Relaxed structures from a DFT study of an In dangling bond (backed by two P and one O) near the interface of Al2O3 on In-terminated InP(001)

They can include metastable forms and reference structures, such as a clean host or a free molecule. Learned potentials proposed many of the starting structures, and made any amorphous part.

A periodic cell (Al116H3In112O196P96, charge -1), relaxed in HSE06:
523
Lattice="11.8136 11.8136 0 -11.8136 11.8136 0 0.3338 0.4991 31.6408" pbc="T T T"
In -5.384 5.733 0.012
In -5.434 17.487 0.045
In -0.427 6.309 0.136
O -3.942 10.799 0.112
O 7.89 10.835 0.113
In 0.511 11.938 0.087
In -11.21 12.028 0.119
In -2.853 3.085 0.182
In -2.831 14.888 0.172
In 2.753 15.132 0.242
In -0.34 18.17 0.191
In 6.073 11.824 0.449
In -5.72 11.828 0.496
In -2.905 9.219 0.947
In 8.941 9.25 0.947
In -8.863 9.116 0.995
In 2.923 9.061 0.987
P -7.216 16.28 1.482
P 1.775 1.883 1.641
P 4.522 16.561 1.571
P -1.525 4.634 1.735
P -4.336 13.559 1.744
P 7.411 13.573 1.718
P -1.513 16.479 1.708
P 1.378 7.341 1.81
P -4.499 7.466 1.809
P 7.338 7.498 1.77
P 1.55 13.519 1.83
P -1.144 10.726 1.881
P 10.665 10.797 1.871
P 1.37 19.255 1.853
P 4.547 10.601 2.044
P -7.268 10.643 2.089
In 0.124 3.108 3.087
In 3.163 5.911 3.071
In -2.802 12.09 3.224
In 8.987 12.118 3.222
In 0.017 15.014 3.188
In -5.833 15.077 3.21
In 5.902 15.073 3.154
In 3.062 17.896 3.219
In -2.959 6.06 3.281
In 0.091 9.038 3.306
In -8.908 12.228 3.323
In -2.963 17.918 3.264
In 0.056 20.951 3.335
In -5.84 8.987 3.386
In 5.995 8.963 3.372
In 2.982 12.119 3.381
P 1.583 4.597 4.64
P -1.403 1.787 4.725
P 4.422 7.512 4.72
P -1.435 7.555 4.726
P -4.293 10.553 4.701
P 7.502 10.568 4.692
P -7.254 13.559 4.747
P 4.535 13.578 4.748
P 1.552 16.439 4.693
P -1.436 19.403 4.725
P -4.436 4.622 4.762
P -7.389 7.576 4.8
P 1.568 10.526 4.788
P -10.236 10.58 4.792
P -1.411 13.574 4.764
P -4.359 16.449 4.794
In 0.12 6.083 6.129
In 0.04 0.254 6.181
In -2.897 3.188 6.213
In 3.031 3.179 6.188
In -5.867 6.116 6.237
In 5.955 6.117 6.213
In 3.038 9.041 6.228
In -2.866 9.069 6.202
In 8.934 9.09 6.202
In -5.81 12.027 6.172
In 0.058 12.038 6.19
In 6.006 12.031 6.173
In 3.009 14.997 6.215
In 0.083 17.944 6.17
In -8.804 9.109 6.268
In -2.881 15.003 6.26
P 1.544 1.707 7.675
P 4.486 4.648 7.699
P -1.393 4.666 7.664
P -4.37 7.613 7.683
P 1.532 7.58 7.68
P 7.439 7.62 7.676
P -7.287 10.575 7.699
P -1.408 10.557 7.683
P 4.517 10.558 7.669
P 10.399 10.573 7.68
P -4.358 13.496 7.704
P 1.541 13.507 7.685
P 7.451 13.507 7.694
P -1.382 16.486 7.698
P 4.472 16.462 7.713
P 1.526 19.419 7.7
In 0.064 3.177 9.143
In -2.869 6.141 9.133
In 0.061 9.07 9.142
In -8.797 12.047 9.146
In 3.024 12.026 9.142
In -2.881 17.965 9.14
In 3.016 6.123 9.156
In -5.838 9.084 9.169
In 5.974 9.088 9.161
In -2.879 12.026 9.166
In 8.929 12.034 9.163
In -5.841 14.99 9.153
In 0.073 14.989 9.163
In 5.971 14.988 9.158
In 3.006 17.948 9.167
In 0.045 20.906 9.153
P -1.402 1.698 10.641
P -4.355 4.673 10.618
P 1.518 4.674 10.636
P -7.311 7.589 10.644
P -1.406 7.602 10.644
P 4.503 7.589 10.636
P -10.295 10.576 10.627
P -4.358 10.553 10.649
P 1.52 10.565 10.623
P 7.45 10.558 10.645
P -7.328 13.527 10.635
P -1.4 13.506 10.646
P 4.485 13.518 10.631
P -4.357 16.487 10.62
P 1.522 16.489 10.648
P -1.412 19.423 10.649
In -2.872 3.205 12.082
In 2.998 3.199 12.082
In -5.815 6.133 12.129
In 0.059 6.133 12.142
In 5.997 6.136 12.127
In -2.892 9.064 12.111
In 2.979 9.052 12.054
In 8.915 9.07 12.113
In 0.059 12.027 12.141
In 11.868 12.034 12.142
In -5.824 12.069 12.09
In 5.99 12.067 12.093
In -2.872 15.019 12.081
In 3.002 15.007 12.085
In 0.053 17.952 12.145
In 2.975 20.872 12.054
P -7.345 10.541 13.47
P 4.469 10.537 13.47
P 1.51 1.77 13.586
P -1.41 4.641 13.623
P 4.492 4.645 13.575
P -4.313 7.576 13.638
P 1.526 7.632 13.621
P 7.498 7.578 13.639
P -1.455 10.544 13.608
P 10.356 10.548 13.609
P -4.348 13.573 13.557
P 1.51 13.58 13.585
P 7.466 13.572 13.559
P -1.412 16.455 13.624
P 4.494 16.456 13.576
P 1.524 19.449 13.621
In 3.038 12.049 14.908
In -8.776 12.052 14.907
In 3.009 6.106 15.036
In -5.826 9.16 14.953
In 5.988 9.16 14.957
In -2.901 12.094 15.047
In 3.007 17.919 15.032
In -0.037 9.03 15.108
In 8.912 12.095 15.051
In -5.863 14.983 15.06
In 5.951 14.981 15.063
In -0.039 20.847 15.109
In 0.033 3.189 15.157
In -2.853 6.07 15.161
In 0.032 15.001 15.155
In -2.854 17.885 15.162
P 4.607 7.578 16.434
P 1.409 10.741 16.376
P -7.169 13.281 16.448
P 4.643 13.28 16.448
P 4.605 19.392 16.43
P 1.408 22.557 16.377
P -4.543 10.765 16.455
P 7.271 10.764 16.459
P 1.566 4.689 16.586
P -1.418 13.46 16.632
P 10.397 13.462 16.634
P -4.385 16.388 16.631
P 7.429 16.388 16.629
P 1.564 16.503 16.583
P -1.317 7.449 16.726
P -1.318 19.264 16.727
In 2.957 9.102 17.439
In 2.957 20.917 17.437
In -3.01 9.108 17.52
In 8.803 9.108 17.527
In -8.772 14.737 17.654
In 3.037 14.736 17.652
In -5.503 6.425 17.957
In 6.313 6.425 17.962
In 8.821 14.782 18.15
In 0.304 0.446 18.168
In 0.303 12.258 18.163
In -2.994 14.779 18.15
O 1.485 7.938 18.362
O 1.482 19.755 18.36
In 0.471 6.153 18.451
In -5.781 12.15 18.456
In 6.033 12.151 18.456
In 0.474 17.968 18.451
O -4.529 8.101 18.583
O 7.286 8.1 18.592
O 1.492 2.03 18.776
O 1.487 13.843 18.776
O -4.067 13.208 19.147
O 7.75 13.208 19.143
O -7.406 15.116 19.165
O 4.404 15.117 19.16
H -2.228 4.025 19.282
O -9.128 10.117 19.302
O 2.685 10.116 19.302
O -3.199 10.217 19.34
O 8.616 10.216 19.346
H -2.231 15.832 19.286
O 3.338 5.968 19.681
Al 1.306 8.985 19.746
O 3.328 17.781 19.677
Al 1.305 20.802 19.746
O -6.185 10.247 19.802
O 5.627 10.245 19.806
O -7.509 12.479 19.76
O 4.304 12.478 19.755
O 0.662 4.588 19.907
Al -4.687 9.281 19.904
Al 7.127 9.282 19.913
O 0.654 16.399 19.903
Al 4.557 4.804 20.01
O -0.393 9.343 20.005
Al 4.551 16.62 20.005
O -5.784 17.625 19.961
O 6.023 17.628 19.954
O -0.394 21.157 20.009
O -0.319 11.79 20.076
O 11.498 11.79 20.081
Al 1.091 2.911 20.237
Al 1.086 14.724 20.238
Al -1.736 10.642 20.319
Al 10.08 10.643 20.324
Al -7.849 10.829 20.321
Al 3.963 10.829 20.321
O -0.121 6.932 20.62
O -0.125 18.745 20.619
Al 4.344 14.03 20.746
Al -7.467 14.028 20.751
O -0.436 2.458 21.001
Al -3.893 13.224 20.96
Al 7.923 13.223 20.956
O -0.437 14.27 21.012
O 2.237 8.309 21.102
O -5.601 13.986 21.128
O 6.213 13.983 21.122
O 2.232 20.123 21.101
O 2.559 2.916 21.231
Al 3.039 6.783 21.153
O 2.556 14.731 21.229
Al 3.034 18.596 21.151
O -2.329 12.249 21.33
O 9.487 12.249 21.33
Al 0.39 5.483 21.394
O -4.696 8.215 21.367
O 7.12 8.214 21.376
Al 0.388 17.295 21.39
Al -5.662 6.699 21.527
Al 6.158 6.696 21.534
Al -0.877 8.325 21.495
Al -0.876 20.138 21.499
O -2.281 9.52 21.586
O -7.105 15.814 21.598
O 4.707 15.811 21.59
O -2.281 21.335 21.595
O -3.319 14.86 21.7
O 8.493 14.861 21.692
Al -0.478 12.597 21.788
Al 11.331 12.603 21.796
O -8.665 10.633 21.981
O 3.147 10.634 21.981
Al -1.596 3.241 22.127
O 2.056 5.629 22.138
O 4.497 6.884 22.14
O 7.262 11.946 22.134
Al -1.594 15.054 22.14
Al -5.158 15.47 22.13
Al 6.65 15.473 22.126
O 2.052 17.44 22.132
O 4.492 18.701 22.133
O -4.55 11.957 22.151
O -7.575 12.962 22.349
O 4.236 12.964 22.341
O -0.945 4.874 22.4
O -0.942 16.689 22.401
O -10.612 12.702 22.547
O 1.2 12.703 22.548
O -4.938 17.236 22.549
O 6.867 17.24 22.544
Al 3.018 4.059 22.595
O -1.993 7.373 22.623
Al 2.123 9.242 22.622
Al 3.013 15.874 22.593
O -1.988 19.185 22.632
Al 2.123 21.055 22.622
Al 8.433 8.549 22.674
Al -3.384 8.554 22.665
O 0.306 9.037 22.68
O 0.306 20.848 22.685
Al -5.904 12.87 22.829
Al 5.911 12.867 22.812
Al -2.901 11.515 23.008
Al 8.909 11.503 23.002
Al -9.001 12.114 22.999
Al 2.813 12.118 22.997
O -1.005 11.446 23.187
O 10.807 11.442 23.192
O -0.888 2.274 23.434
O -0.887 14.105 23.457
Al -1.631 6.014 23.649
O -5.359 14.472 23.576
O 6.452 14.468 23.567
Al -1.619 17.824 23.655
O 1.558 3.708 23.76
O 2.848 8.089 23.781
O -3.316 9.972 23.834
O 8.499 9.964 23.845
O 1.564 15.52 23.769
O 2.845 19.904 23.782
Al 0.978 2.023 23.949
O 4.091 4.733 23.885
O 4.095 16.55 23.873
Al 3.774 6.55 23.971
O -4.262 7.706 24.009
O 7.56 7.692 24.019
Al -0.081 10.211 23.97
Al 0.98 13.835 23.957
Al 3.77 18.362 23.979
Al -0.083 22.021 23.975
O 8.771 12.906 24.149
Al -4.66 6.018 24.245
O 1.749 10.316 24.224
O -3.033 12.912 24.164
Al -4.63 17.814 24.245
O 1.75 22.136 24.224
O -2.954 5.199 24.447
O -2.938 16.996 24.449
O -9.071 13.032 24.543
O 2.741 13.022 24.545
O -0.153 6.348 24.587
O -5.716 12.244 24.61
O 6.099 12.229 24.583
O -0.148 18.155 24.602
Al -4.534 13.541 24.803
Al 7.272 13.533 24.794
Al 1.122 5.092 24.856
O 5.259 6.828 24.873
Al 1.131 16.901 24.873
O 5.265 18.664 24.856
Al 10.22 13.448 25.102
Al -1.585 13.464 25.122
Al 2.358 8.958 25.245
Al 2.356 20.773 25.244
Al -3.694 8.964 25.272
Al 8.131 8.951 25.286
O 0.195 1.424 25.409
O 2.553 5.95 25.383
O -0.857 9.569 25.408
O 0.199 13.238 25.42
Al -6.832 16.392 25.407
Al 4.972 16.354 25.393
O -5.09 16.572 25.421
O 6.709 16.569 25.407
O 2.562 17.758 25.383
O -0.854 21.377 25.416
O -5.508 9.587 25.587
O 6.32 9.563 25.585
O -2.419 7.599 25.739
O -2.407 19.398 25.75
Al -3.373 4.133 25.899
Al -0.502 7.767 25.868
Al -3.356 15.948 25.917
Al -0.492 19.573 25.876
O -1.669 3.323 25.951
Al -6.454 8.177 26.049
O -1.656 15.144 25.994
Al 5.367 8.162 26.061
Al 6.042 11.24 26.067
Al -5.78 11.259 26.102
Al -8.176 13.227 26.062
Al 3.646 13.2 26.067
O 4.555 14.771 26.135
O -4.036 14.313 26.24
O 7.772 14.307 26.227
O -7.264 14.797 26.167
O 0.998 4.275 26.438
O 1.202 8.309 26.376
O 3.685 8.745 26.36
O 1.203 20.124 26.375
O 3.683 20.572 26.359
O -2.131 12.292 26.512
O 9.685 12.281 26.494
O 0.996 16.093 26.458
O 4.532 11.815 26.745
O -7.286 11.865 26.775
O -3.277 9.747 26.864
O 8.557 9.726 26.883
Al -1.59 10.53 26.88
Al 10.235 10.524 26.891
Al 0.699 0.984 26.998
O 4.45 5.342 27.023
Al 0.713 12.795 27.006
O 4.451 17.135 27.007
Al 2.561 5.115 27.117
Al -0.458 3.586 27.212
O -0.765 6.549 27.186
Al -2.53 6.654 27.223
O -5.304 7.464 27.238
O 6.527 7.459 27.249
O 0.221 11.18 27.234
Al 2.574 16.9 27.151
O -0.754 18.361 27.213
Al -2.517 18.473 27.244
O 0.22 22.994 27.249
O -9.478 13.293 27.299
O 2.354 13.25 27.311
Al -0.44 15.41 27.259
O -3.222 5.062 27.432
O 6.901 12.089 27.411
O -3.205 16.881 27.446
O -4.931 12.121 27.452
Al -3.428 13.122 27.613
Al 8.384 13.115 27.6
Al 2.555 19.906 27.748
Al 2.552 8.099 27.751
Al -7.046 15.482 27.911
Al 4.77 15.458 27.898
O -0.328 1.997 28.036
O 1.87 6.428 28.131
O -0.31 13.812 28.054
O 1.888 18.244 28.111
Al -4.203 8.884 28.223
Al 5.534 6.342 28.288
Al 7.632 8.879 28.251
Al 5.511 18.149 28.264
O 3.022 3.858 28.401
O -1.062 9.476 28.405
O 3.034 15.606 28.37
O -1.028 21.27 28.435
O 4.12 7.561 28.54
Al 5.363 12.168 28.544
O 4.114 19.364 28.534
Al 0.193 6.138 28.581
O -3.024 7.502 28.627
O -5.775 9.696 28.597
O 6.057 9.695 28.609
Al -6.478 12.219 28.579
O 4.853 13.887 28.627
O -5.682 16.452 28.638
O 6.109 16.455 28.643
Al 0.238 17.955 28.578
O -7.009 13.944 28.727
O -3.287 14.519 28.747
O 8.475 14.506 28.741
O -2.994 19.313 28.657
O -0.255 4.435 28.76
Al 0.371 10.378 28.769
O -0.159 16.248 28.832
Al 0.384 22.209 28.796
O 1.963 9.534 28.851
Al -8.832 13.744 28.94
Al 3.036 13.733 28.944
Al -3.951 16.092 28.926
Al 7.836 16.086 28.914
O 1.969 21.348 28.853
O -2.637 12.165 29.073
O 9.204 12.157 29.054
O 3.665 11.945 29.335
O -8.192 11.969 29.334
Al -1.169 13.046 29.438
Al 10.665 13.041 29.444
Al -1.864 8.434 29.649
Al -6.674 8.566 29.554
Al 5.159 8.565 29.569
O -3.393 9.572 29.715
O 8.45 9.57 29.741
Al -1.832 20.241 29.682
O -0.41 7.201 29.762
O -0.37 18.932 29.827
O -5.741 7.101 29.936
O 6.116 7.114 29.938
O -0.041 11.714 29.908
O 0.006 23.561 29.927
Al -8.822 10.511 29.971
Al 2.998 10.506 29.968
Al -3.814 11.227 29.998
Al 8.035 11.231 30.001
O 6.429 12.033 30.032
O 1.69 2.253 30.115
O -5.414 12.049 30.064
O 1.711 13.954 30.143
Al 0.464 3.537 30.161
Al 0.557 15.307 30.191
O -3.734 4.844 30.627
O -3.706 16.647 30.629
O -0.97 2.523 30.718
In 3.121 5.311 30.684
O -7.664 9.387 30.702
O 4.147 9.376 30.704
O -0.925 14.314 30.734
H 4.253 14.843 30.858
O 0.985 4.986 30.994
O 1.282 16.539 31.211
O -1.541 8.441 31.413
O -9.71 10.844 31.438
O 2.105 10.834 31.435
O -1.451 20.301 31.427
